Computed properties of Y4NiGa3 (Imm2)

Y4NiGa3 was built from Y4PtGa3 (Imm2; itself a constructed crystal) by replacing Pt by Ni.

Method
Our DFT code relaxed the cell in r2SCAN, with our DFT code's soft PAW datasets, plane waves to 500 eV, Gaussian smearing of 0.1 eV. That geometry also served for the hybrid HSE06 (our DFT code). A copy was also relaxed with PBEsol (our DFT code) and the machine-learned potential SevenNet-l3i5.

Computing times, on virtual CPUs of a shared AMD EPYC server
Method | k-points | One run
r2SCAN (our DFT code) | 10×10×10 | 2.6 min on 2 CPUs
r2SCAN (VASP) | 10×10×10 | not given
PBEsol (our DFT code) | 10×10×10 | 3.2 min on 1 CPU
r2SCAN (our DFT code, second run) | 10×10×10 | 3.4 min on 1 CPU
HSE06 (our DFT code) | 8×8×8 | 2.8 min on 12 CPUs
SevenNet-l3i5 | n/a | under 1 s on 1 CPU
One run is the wall time to compute the 8-atom cell from scratch, at fixed geometry with those k-points, plus any analysis of its bands, orbitals and charges, which differs between methods.

The properties listed below are for a state with no moment on Ni. HSE06 tends to make a metal's bands too wide and its moments too large, so a GGA is often nearer to measurement. The density of states is a broadened average over interpolated bands, and can be 20% or more from the value at the Fermi level itself.

Structure
The crystal is orthorhombic (Imm2). Its primitive cell in fractional coordinates:
a, b, c = 3.973, 4.308, 11.15 Å; α, β, γ = 101.14°, 100.26°, 90°
Ga 0.1423 0.1423 0.2846
Ga 0.7179 0.2179 0.4359
Ga 0.3945 0.8945 0.7891
Y 0.9991 0.9991 0.9981
Y 0.6049 0.6049 0.2098
Y 0.8651 0.3651 0.7302
Y 0.25 0.75 0.5001
Ni 0.4626 0.4626 0.9253

Properties
Formation energy (eV/atom): r2SCAN gives −0.648, PBEsol gives −0.599, SevenNet-l3i5 gives −0.588
Volume per atom (Å³): r2SCAN gives 23.02, PBEsol gives 22.24, SevenNet-l3i5 gives 23.26
Bulk modulus (GPa): SevenNet-l3i5 gives 68
Density of states at E_F (states/eV per atom): r2SCAN gives 0.75, HSE06 gives 0.61, PBEsol gives 0.88

It has no band gap in r2SCAN. It has none in HSE06 either.

Stability
At 0 K, SevenNet-l3i5 finds no imaginary vibration in a supercell of 32 atoms.